Relaxed structures: Imm2 Cu2SnTe3(010) on Fm-3m NaCl(100)

6 cells of Cu2SnTe3(010) on 10 of NaCl(100), with [100] along [01-3]; the film is strained by +0.9% and −3.1% in the plane and +1.5% along its normal. The learned potential PET-MAD placed the film on the substrate, for up to three pairs of terminations. DFT then relaxed up to 6 Å on each side of the interface, with the rest of the substrate held and the rest of the film rigid, and the same atoms of each slab alone.

The interface (70 Cl, 24 Cu, 70 Na, 12 Sn and 36 Te atoms), relaxed in r2SCAN+rVV10:
212
Lattice="3.9255 7.8509 0 -15.7018 7.8509 0 0 0 44.8" pbc="T T F"
Cl -1.96 1.96 6.689
Cl -9.811 5.886 6.689
Cl -5.885 5.886 6.689
Cl -1.96 5.886 6.689
Cl 1.965 5.886 6.689
Cl -13.736 9.811 6.689
Cl -9.811 9.811 6.689
Cl -5.885 9.811 6.689
Cl -1.96 9.811 6.689
Cl -9.811 13.737 6.689
Na -7.848 3.925 6.795
Na -3.922 3.925 6.795
Na 0.003 3.924 6.795
Na -15.698 7.85 6.795
Na -11.773 7.85 6.795
Na -7.848 7.85 6.795
Na -3.922 7.85 6.795
Na 0.003 7.85 6.795
Na -11.773 11.775 6.795
Na -7.848 11.775 6.795
Na -1.952 1.968 9.503
Cl -7.848 3.925 9.534
Cl -3.923 3.925 9.534
Cl 0.002 3.925 9.534
Na -9.803 5.893 9.503
Na -5.877 5.893 9.503
Na -1.952 5.893 9.503
Na 1.974 5.893 9.503
Cl -15.699 7.85 9.534
Cl -11.774 7.85 9.534
Cl -7.848 7.85 9.534
Cl -3.923 7.85 9.534
Cl 0.002 7.85 9.534
Na -13.728 9.819 9.503
Na -9.803 9.819 9.503
Na -5.877 9.819 9.503
Na -1.952 9.819 9.503
Cl -11.774 11.776 9.534
Cl -7.848 11.776 9.534
Na -9.803 13.744 9.503
Na 0 0 12.301
Cl -1.963 1.963 12.301
Na -7.851 3.925 12.301
Na -3.925 3.925 12.301
Na 0 3.925 12.301
Cl -9.814 5.888 12.301
Cl -5.888 5.888 12.301
Cl -1.963 5.888 12.301
Cl 1.963 5.888 12.301
Na -11.776 7.851 12.301
Na -7.851 7.851 12.301
Na -3.925 7.851 12.301
Na 0 7.851 12.301
Cl -13.739 9.814 12.301
Cl -9.814 9.814 12.301
Cl -5.888 9.814 12.301
Cl -1.963 9.814 12.301
Na -11.776 11.776 12.301
Na -7.851 11.776 12.301
Cl -9.814 13.739 12.301
Cl 0 0 15.077
Na -1.963 1.963 15.077
Cl -7.851 3.925 15.077
Cl -3.925 3.925 15.077
Cl 0 3.925 15.077
Na -9.814 5.888 15.077
Na -5.888 5.888 15.077
Na -1.963 5.888 15.077
Na 1.963 5.888 15.077
Cl -11.776 7.851 15.077
Cl -7.851 7.851 15.077
Cl -3.925 7.851 15.077
Cl 0 7.851 15.077
Na -13.739 9.814 15.077
Na -9.814 9.814 15.077
Na -5.888 9.814 15.077
Na -1.963 9.814 15.077
Cl -11.776 11.776 15.077
Cl -7.851 11.776 15.077
Na -9.814 13.739 15.077
Na 0 0 17.852
Cl -1.963 1.963 17.852
Na -7.851 3.925 17.852
Na -3.925 3.925 17.852
Na 0 3.925 17.852
Cl -9.814 5.888 17.852
Cl -5.888 5.888 17.852
Cl -1.963 5.888 17.852
Cl 1.963 5.888 17.852
Na -11.776 7.851 17.852
Na -7.851 7.851 17.852
Na -3.925 7.851 17.852
Na 0 7.851 17.852
Cl -13.739 9.814 17.852
Cl -9.814 9.814 17.852
Cl -5.888 9.814 17.852
Cl -1.963 9.814 17.852
Na -11.776 11.776 17.852
Na -7.851 11.776 17.852
Cl -9.814 13.739 17.852
Cl 0.007 0.01 20.607
Na -1.972 1.951 20.626
Cl -3.919 3.925 20.609
Cl -0.013 3.928 20.633
Na -5.891 5.888 20.587
Na 1.967 5.885 20.608
Cl -0.015 7.839 20.637
Cl -11.78 7.857 20.641
Cl -7.855 7.853 20.609
Cl -3.917 7.861 20.619
Na -9.81 9.816 20.637
Cl -11.771 11.771 20.625
Cl -7.849 11.793 20.611
Cl -3.933 11.773 20.635
Na -9.822 13.747 20.65
Na -9.812 5.897 20.667
Na -1.969 5.891 20.677
Na -13.74 9.826 20.676
Na -5.894 9.817 20.65
Na -1.959 9.82 20.656
Na 0.005 0.011 23.348
Cl 1.999 5.848 23.334
Cl -5.869 5.889 23.282
Na -7.854 11.812 23.337
Cl -1.991 1.92 23.371
Na -3.901 3.91 23.352
Na -0.043 3.931 23.392
Na 0 7.818 23.423
Na -11.807 7.883 23.408
Na -7.834 7.851 23.362
Na -3.952 7.865 23.363
Cl -9.79 9.808 23.402
Cl -5.921 9.832 23.432
Na -11.731 11.765 23.401
Na -3.931 11.771 23.416
Cl -9.824 13.774 23.433
Cl -9.8 5.895 23.501
Cl -1.988 5.896 23.542
Cl -13.759 9.848 23.51
Cl -1.943 9.819 23.468
Te -0.271 2.547 26.626
Te -5.604 5.216 26.645
Te 1.591 6.508 26.594
Te -10.78 7.66 26.609
Te -3.552 9.122 26.623
Te -8.863 11.591 26.642
Cu 1.603 4.087 27.298
Cu -3.645 6.683 27.262
Cu 3.525 7.967 27.287
Cu -8.905 9.174 27.328
Cu -1.656 10.636 27.295
Cu -6.951 13.091 27.298
Sn -1.445 3.135 29.043
Sn -11.94 8.345 29.011
Sn -6.705 5.664 29.114
Te -2.107 5.906 29.099
Sn 0.507 7.058 29.061
Sn -4.752 9.591 29.051
Te -0.13 9.836 29.118
Te -12.569 11.131 29.116
Sn -9.957 12.269 29.07
Te -5.391 12.369 29.132
Te -10.625 15.042 29.107
Te -7.356 8.439 29.153
Cu -3.261 6.456 31.318
Cu -8.53 9.06 31.343
Cu -1.305 10.373 31.326
Cu -13.74 11.693 31.326
Cu -6.548 12.992 31.33
Cu -11.775 15.621 31.324
Te -0.171 2.458 31.422
Te 1.794 6.381 31.427
Te -10.665 7.678 31.401
Te -3.438 8.992 31.426
Te -8.673 11.598 31.438
Te -5.381 5.056 31.463
Te -1.807 5.717 33.282
Te -7.041 8.334 33.282
Te 0.156 9.643 33.282
Te -12.275 10.951 33.282
Te -5.078 12.26 33.282
Te -10.312 14.877 33.282
Cu -1.633 3.176 33.392
Cu -6.867 5.793 33.392
Cu 0.329 7.102 33.392
Cu -12.101 8.41 33.392
Cu -4.905 9.719 33.392
Cu -10.139 12.336 33.392
Te -0.466 2.599 35.601
Te -5.699 5.216 35.601
Te 1.497 6.525 35.601
Te -10.933 7.833 35.601
Te -3.737 9.142 35.601
Te -8.971 11.759 35.601
Sn -3.095 6.371 35.669
Sn -8.329 8.988 35.669
Sn -1.133 10.296 35.669
Sn -13.563 11.605 35.669
Sn -6.366 12.913 35.669
Sn -11.6 15.53 35.669
Cu -2.051 3.403 37.394
Cu -7.284 6.02 37.394
Cu -0.088 7.329 37.394
Cu -12.518 8.637 37.394
Cu -5.322 9.946 37.394
Cu -10.556 12.563 37.394
Te -1.982 5.822 38.111
Te -7.215 8.44 38.111
Te -0.019 9.748 38.111
Te -12.449 11.056 38.111
Te -5.253 12.365 38.111
Te -10.487 14.982 38.111

The strained slab of Imm2 Cu2SnTe3(010) alone (24 Cu, 12 Sn and 36 Te atoms), relaxed in r2SCAN+rVV10:
72
Lattice="3.9255 7.8509 0 -15.7018 7.8509 0 0 0 25.6" pbc="T T F"
Te -0.324 2.534 7.056
Te -5.559 5.151 7.056
Te 1.639 6.46 7.055
Te -10.794 7.769 7.055
Te -3.597 9.077 7.056
Te -8.831 11.695 7.055
Cu 1.558 4.047 7.785
Cu -3.676 6.664 7.786
Cu 3.522 7.972 7.786
Cu -8.911 9.282 7.785
Cu -1.714 10.589 7.786
Cu -6.948 13.207 7.785
Sn -1.469 3.103 9.486
Sn -6.704 5.72 9.488
Sn 0.495 7.028 9.487
Sn -11.937 8.337 9.487
Sn -4.741 9.646 9.487
Sn -9.974 12.263 9.487
Te -2.115 5.88 9.587
Te -7.35 8.497 9.586
Te -0.153 9.805 9.587
Te -12.583 11.113 9.587
Te -5.388 12.422 9.587
Te -10.62 15.039 9.588
Cu -3.274 6.454 11.796
Cu -8.508 9.071 11.796
Cu -1.312 10.38 11.797
Cu -13.742 11.688 11.796
Cu -6.546 12.997 11.797
Cu -11.78 15.614 11.797
Te -0.171 2.45 11.868
Te -5.405 5.067 11.87
Te 1.791 6.375 11.87
Te -10.639 7.684 11.87
Te -3.443 8.992 11.869
Te -8.677 11.609 11.87
Te -1.799 5.71 13.739
Te -7.033 8.327 13.739
Te 0.163 9.635 13.739
Te -12.267 10.944 13.739
Te -5.07 12.252 13.739
Te -10.304 14.869 13.739
Cu -1.626 3.169 13.849
Cu -6.86 5.786 13.849
Cu 0.337 7.094 13.849
Cu -12.094 8.403 13.849
Cu -4.897 9.711 13.849
Cu -10.131 12.328 13.849
Te -0.458 2.592 16.058
Te -5.692 5.209 16.058
Sn -3.088 6.363 16.126
Te 1.505 6.517 16.058
Te -10.926 7.826 16.058
Sn -8.322 8.98 16.126
Te -3.729 9.134 16.058
Sn -1.125 10.289 16.126
Sn -13.556 11.597 16.126
Te -8.963 11.751 16.058
Sn -6.359 12.906 16.126
Sn -11.593 15.523 16.126
Cu -2.043 3.396 17.851
Cu -7.277 6.013 17.851
Cu -0.08 7.321 17.851
Cu -12.511 8.63 17.851
Cu -5.314 9.938 17.851
Cu -10.548 12.555 17.851
Te -1.974 5.815 18.569
Te -7.208 8.432 18.569
Te -0.011 9.74 18.569
Te -12.442 11.049 18.569
Te -5.245 12.357 18.569
Te -10.479 14.974 18.569
